Relaxed point defects in Mg3HgSe4 (I-42m)

Each is one defect in a periodic cell, named by the atoms that it adds and removes. Nearby atoms may have rearranged, and its site needn't be the most stable one. Unless it was free, the lattice is the bulk crystal's, which may come from another functional.

Mg in place of one Se atom (Hg6Mg19Se23, charge +4), loosely relaxed in r2SCAN+rVV10:
48
Lattice="2.9892 -8.9677 -5.9773 2.9892 8.9677 -5.9773 8.9677 -2.9892 5.9773" pbc="T T T"
Mg 6.076 -2.922 -8.975
Se 7.499 -4.509 -7.617
Se 4.667 -1.173 -7.594
Se 10.43 -1.594 -7.46
Mg 4.488 1.578 -7.531
Se 4.579 4.269 -7.498
Mg 8.952 -3.175 -6.072
Mg 3.274 -2.786 -6.149
Hg 6.005 -6.072 -6.048
Hg 11.883 -0.024 -6.031
Mg 3.08 -8.914 -5.904
Hg 5.966 -0.37 -5.28
Se 4.586 -4.341 -4.585
Se 4.453 1.626 -4.637
Se 4.518 7.41 -4.574
Se 7.606 -7.533 -4.466
Se 10.299 -4.624 -4.496
Se 7.583 4.483 -4.411
Se 7.769 -1.743 -4.295
Se 13.571 -1.519 -4.27
Se 10.643 1.509 -4.242
Mg 2.209 -4.994 -4.073
Mg 6.327 -9.336 -3.373
Mg 11.773 -3.116 -3.254
Mg 3.028 -0.008 -3.04
Mg 6.038 2.99 -3.038
Mg 9.059 -6.165 -2.88
Mg 6.046 -3.13 -2.892
Mg 9.118 -0.043 -2.896
Mg 12.041 3.083 -2.722
Se 7.465 1.398 -1.651
Se 4.669 -1.395 -1.645
Se 1.496 1.371 -1.572
Se 7.563 -4.623 -1.506
Se 10.706 -1.515 -1.462
Se 10.539 4.603 -1.423
Se 10.662 -7.471 -1.343
Hg 3.24 -2.966 -0.144
Hg 8.925 2.961 -0.125
Mg 6.098 0.003 -0.023
Hg 9.066 -3.108 0.137
Mg 11.707 0.309 0.113
Mg 6.461 -5.673 0.441
Se 7.519 -1.468 1.522
Se 10.653 -4.725 1.58
Se 10.377 1.624 1.702
Mg 6.081 -2.961 3.027
Mg 8.998 -0.048 3.056

Mg in place of one Se atom (Hg6Mg19Se23, charge -2), relaxed in r2SCAN+rVV10:
48
Lattice="2.9892 -8.9677 -5.9773 2.9892 8.9677 -5.9773 8.9677 -2.9892 5.9773" pbc="T T T"
Se 7.41 -1.174 -10.129
Mg 5.93 -3.07 -9.076
Mg 6.016 0.119 -8.34
Se 4.297 -1.638 -7.683
Se 10.322 -1.41 -7.675
Se 7.561 -4.343 -7.594
Se 4.561 4.335 -7.619
Mg 8.716 2.701 -6.303
Hg 6.016 -5.926 -6.112
Mg 8.938 -2.825 -6.059
Mg 3.146 2.936 -6.013
Mg 3.001 -8.893 -5.89
Hg 6.589 0.66 -5.817
Hg 11.799 -0.082 -5.745
Hg 5.786 5.754 -5.536
Se 7.605 -7.456 -4.599
Se 10.374 -4.391 -4.603
Se 4.512 -4.324 -4.584
Se 10.241 1.691 -4.419
Se 7.718 4.191 -4.399
Se 7.599 -1.608 -4.309
Se 13.675 -1.483 -4.197
Se 4.328 1.574 -4.247
Mg 8.999 -5.946 -3.069
Mg 11.835 -2.994 -3.089
Mg 5.984 -2.974 -2.953
Mg 9.016 -0.013 -2.967
Mg 11.98 2.938 -2.977
Mg 5.996 2.968 -2.967
Mg 8.939 5.976 -2.99
Mg 5.981 -8.35 -2.85
Mg 3.542 -5.934 -2.869
Mg 2.992 -0.092 -2.91
Se 10.432 -7.465 -1.582
Se 7.358 -4.663 -1.56
Se 4.435 -1.603 -1.454
Se 10.574 -1.446 -1.528
Se 1.401 1.446 -1.546
Se 7.406 1.372 -1.519
Se 10.572 4.578 -1.486
Mg 11.848 -6 -0.068
Hg 8.927 -3.072 -0.115
Mg 5.945 -0.136 -0.056
Hg 8.972 2.966 -0.071
Se 10.52 1.372 1.423
Se 10.498 -4.557 1.541
Se 7.428 -1.493 1.522
Mg 8.932 0.01 2.95

Mg in place of one Se atom (Hg6Mg19Se23, charge +1, atomic moments summing to 0.4 μB), relaxed in r2SCAN+rVV10:
48
Lattice="2.9892 -8.9677 -5.9773 2.9892 8.9677 -5.9773 8.9677 -2.9892 5.9773" pbc="T T T"
Mg 5.843 -3.227 -8.989
Mg 9.124 -0.145 -8.946
Mg 5.955 -0.042 -8.579
Se 4.334 -1.658 -7.624
Se 7.492 -4.492 -7.536
Se 10.434 -1.574 -7.356
Se 4.438 4.467 -7.401
Hg 7.17 1.186 -6.375
Mg 3.036 -8.953 -5.964
Hg 5.943 -6.007 -6.023
Mg 2.997 2.859 -5.972
Mg 3.013 -3.001 -5.893
Mg 8.818 -2.993 -5.921
Mg 9.074 3.135 -5.696
Se 4.607 1.428 -4.675
Se 7.389 -1.367 -4.642
Se 10.281 -4.523 -4.499
Se 7.465 -7.52 -4.362
Se 4.485 -4.455 -4.368
Se 13.519 -1.589 -4.301
Se 7.493 4.523 -4.259
Se 4.389 7.499 -4.298
Se 10.485 1.573 -4.247
Mg 6.042 -2.849 -3.054
Mg 3.091 0.072 -3.135
Mg 5.878 2.899 -3.052
Mg 2.92 -5.833 -2.965
Mg 11.739 -3.12 -3.009
Mg 8.872 -0.068 -3.044
Mg 8.939 -5.999 -2.911
Mg 9.014 6.019 -2.864
Se 10.448 -1.473 -1.581
Se 4.549 -1.361 -1.553
Se 1.476 1.389 -1.575
Se 7.362 1.408 -1.574
Se 10.554 -7.438 -1.494
Se 7.323 -4.544 -1.535
Se 10.514 4.538 -1.431
Hg 3.225 -3.054 -0.095
Hg 8.867 -8.779 -0.013
Hg 8.934 -3.009 -0.027
Hg 8.891 2.916 -0.048
Mg 5.972 0.034 0.063
Se 10.434 1.312 1.446
Se 10.514 -4.512 1.544
Se 7.388 -1.474 1.559
Mg 8.947 -0.06 2.995
Mg 9.041 -5.89 3.1

Mg in place of one Se atom (Hg6Mg19Se23, charge +3, atomic moments summing to 0.5 μB), loosely relaxed in r2SCAN+rVV10:
48
Lattice="2.9892 -8.9677 -5.9773 2.9892 8.9677 -5.9773 8.9677 -2.9892 5.9773" pbc="T T T"
Mg 6.005 -2.918 -8.96
Se 7.511 -4.463 -7.606
Se 4.583 -1.242 -7.595
Se 4.532 4.25 -7.451
Se 10.454 -1.591 -7.448
Mg 4.606 1.488 -7.417
Hg 6.021 -6.067 -6.108
Mg 3.264 -2.794 -6.085
Mg 8.939 -3.112 -6.02
Mg 3.083 -8.923 -5.892
Hg 6.671 0.167 -5.905
Se 4.59 -4.378 -4.567
Se 4.45 1.56 -4.612
Se 10.282 -4.61 -4.493
Se 4.505 7.407 -4.534
Se 7.564 -7.537 -4.448
Se 7.566 4.438 -4.388
Se 7.731 -1.631 -4.342
Se 10.601 1.498 -4.27
Se 13.58 -1.537 -4.242
Mg 2.269 -5.056 -3.941
Mg 6.265 -9.3 -3.289
Mg 11.79 -3.157 -3.203
Mg 3.051 -0.037 -3.072
Mg 6.034 -3.021 -2.965
Mg 5.972 2.951 -3.044
Mg 9.014 -6.128 -2.885
Mg 9.125 -0.071 -2.878
Mg 11.987 3.039 -2.72
Se 4.628 -1.41 -1.594
Se 1.489 1.355 -1.589
Se 7.438 1.378 -1.643
Se 7.489 -4.588 -1.525
Se 10.645 -7.439 -1.375
Se 10.72 -1.522 -1.441
Se 10.525 4.595 -1.405
Hg 3.214 -3.009 -0.11
Hg 8.879 2.952 -0.127
Hg 8.963 -8.993 -0.038
Mg 6.073 -0.006 0.005
Hg 9.071 -3.119 0.097
Mg 11.759 0.202 0.239
Mg 6.353 -5.762 0.356
Se 7.509 -1.487 1.526
Se 10.604 -4.745 1.608
Se 10.351 1.61 1.681
Mg 6.07 -2.986 3.02
Mg 8.978 -0.046 3.053

Hg in place of one Se atom (Hg7Mg18Se23, charge +4), loosely relaxed in r2SCAN+rVV10:
48
Lattice="2.9892 -8.9677 -5.9773 2.9892 8.9677 -5.9773 8.9677 -2.9892 5.9773" pbc="T T T"
Mg 5.98 -3.176 -8.952
Hg 6.057 0.035 -9.032
Se 7.535 -4.457 -7.484
Se 4.508 -1.493 -7.495
Se 10.421 -1.495 -7.401
Se 4.498 4.465 -7.364
Hg 5.939 -6.005 -6.054
Mg 8.974 -3.052 -5.977
Mg 2.976 -2.952 -5.927
Hg 5.733 -0.269 -5.342
Se 7.531 -7.443 -4.472
Se 4.51 -4.365 -4.472
Se 13.4 -1.483 -4.469
Se 4.475 7.391 -4.538
Se 10.406 -4.427 -4.421
Se 7.622 -1.622 -4.369
Se 4.351 1.607 -4.39
Se 7.509 4.495 -4.261
Se 10.583 1.482 -4.244
Mg 6.481 -9.427 -3.469
Mg 2.574 -5.465 -3.402
Mg 8.972 -5.941 -2.99
Mg 2.886 0.012 -2.988
Mg 6.014 -3.001 -2.91
Mg 11.796 -2.971 -2.931
Mg 8.985 -0.023 -2.908
Mg 5.949 2.955 -2.921
Mg 12.055 3.066 -2.812
Mg 9.02 6.035 -2.83
Se 10.632 -7.333 -1.624
Se 4.595 -1.319 -1.6
Se 1.402 1.48 -1.563
Se 7.47 1.476 -1.571
Se 7.341 -4.647 -1.504
Se 10.445 -1.485 -1.451
Se 10.476 4.5 -1.477
Hg 8.765 -8.501 -0.347
Hg 3.522 -3.218 -0.293
Hg 8.846 -3.016 0.02
Mg 11.888 -0.003 -0.014
Mg 6.051 0.107 -0.011
Hg 8.918 2.966 0.066
Mg 6.407 -5.629 0.566
Se 10.47 -4.54 1.539
Se 7.325 -1.456 1.544
Se 10.483 1.424 1.528
Mg 8.944 -0.044 2.902
Mg 8.956 -2.965 5.844

Hg in place of one Se atom (Hg7Mg18Se23, charge +1, atomic moments summing to 0.5 μB), relaxed in r2SCAN+rVV10:
48
Lattice="2.9892 -8.9677 -5.9773 2.9892 8.9677 -5.9773 8.9677 -2.9892 5.9773" pbc="T T T"
Mg 5.972 -0.007 -11.943
Mg 5.95 -3.043 -8.983
Se 7.538 -4.442 -7.568
Se 4.26 -1.727 -7.61
Se 10.388 -1.571 -7.467
Se 4.475 4.442 -7.413
Hg 7.723 1.57 -7.265
Hg 5.729 -0.044 -6.191
Hg 5.959 -5.985 -6.125
Mg 8.877 -2.998 -5.948
Mg 2.976 2.962 -5.948
Se 7.553 -7.454 -4.498
Se 10.378 -4.431 -4.482
Se 7.441 -1.483 -4.514
Se 4.479 -4.485 -4.419
Se 13.486 -1.596 -4.403
Se 4.387 1.524 -4.414
Se 10.465 1.509 -4.396
Se 7.529 4.419 -4.439
Se 4.415 7.543 -4.388
Mg 6.253 -9.147 -3.223
Mg 2.776 -5.812 -3.147
Mg 9.003 -5.97 -2.992
Mg 11.89 -3.032 -2.989
Mg 5.98 -2.938 -3.012
Mg 2.959 -0.021 -2.986
Mg 8.917 -0.031 -3.025
Mg 5.976 2.933 -3.01
Mg 11.969 2.965 -2.901
Mg 8.962 5.953 -2.939
Se 7.532 -4.41 -1.605
Se 10.529 -1.408 -1.577
Se 1.397 1.413 -1.555
Se 7.44 1.437 -1.56
Se 10.491 -7.456 -1.538
Se 4.544 -1.415 -1.537
Se 10.511 4.521 -1.511
Hg 8.993 -8.987 -0.02
Hg 3.053 -2.906 0.031
Hg 9.06 -2.898 0.031
Mg 6.023 0.013 -0.011
Hg 8.947 2.976 0.009
Mg 11.907 -6.053 0.06
Mg 6.388 -5.649 0.207
Se 10.484 1.416 1.522
Se 10.481 -4.573 1.568
Se 7.389 -1.471 1.559
Mg 8.945 -0.014 2.974

Hg in place of one Se atom (Hg7Mg18Se23, charge +3, atomic moments summing to 0.6 μB), relaxed in r2SCAN+rVV10:
48
Lattice="2.9892 -8.9677 -5.9773 2.9892 8.9677 -5.9773 8.9677 -2.9892 5.9773" pbc="T T T"
Mg 5.98 -3.116 -8.997
Hg 6.408 0.425 -8.618
Se 4.445 -1.541 -7.596
Se 7.521 -4.45 -7.519
Se 10.405 -1.534 -7.407
Se 4.459 4.415 -7.424
Hg 5.943 -6.005 -6.076
Mg 8.939 -3.058 -5.957
Mg 3 -2.963 -5.948
Hg 5.7 -0.28 -5.59
Se 7.519 -7.453 -4.452
Se 4.512 -4.386 -4.463
Se 13.438 -1.542 -4.479
Se 4.429 7.455 -4.489
Se 10.401 -4.459 -4.442
Se 7.568 -1.571 -4.407
Se 4.401 1.587 -4.421
Se 10.504 1.507 -4.313
Se 7.486 4.5 -4.324
Mg 6.305 -9.264 -3.289
Mg 2.734 -5.657 -3.291
Mg 8.986 -5.972 -2.977
Mg 11.837 -2.978 -2.998
Mg 2.931 0.021 -2.991
Mg 5.992 -2.97 -2.928
Mg 8.957 -0.002 -2.929
Mg 5.976 2.962 -2.937
Mg 8.986 6.022 -2.878
Se 10.602 -7.38 -1.578
Se 4.569 -1.342 -1.564
Se 7.386 -4.586 -1.54
Se 10.464 -1.479 -1.514
Se 1.401 1.437 -1.547
Se 7.432 1.449 -1.54
Se 10.496 4.5 -1.53
Hg 8.877 -8.701 -0.201
Hg 3.259 -3.087 -0.199
Hg 8.918 -2.997 0.022
Mg 11.887 -0.03 -0.005
Mg 6.019 0.059 0.03
Hg 8.953 2.974 0.006
Mg 6.349 -5.622 0.453
Se 10.506 -4.539 1.538
Se 10.482 1.416 1.52
Se 7.369 -1.464 1.556
Mg 8.96 -0.039 2.941
Mg 9.048 -5.949 3.086
Mg 8.944 -3.007 5.913
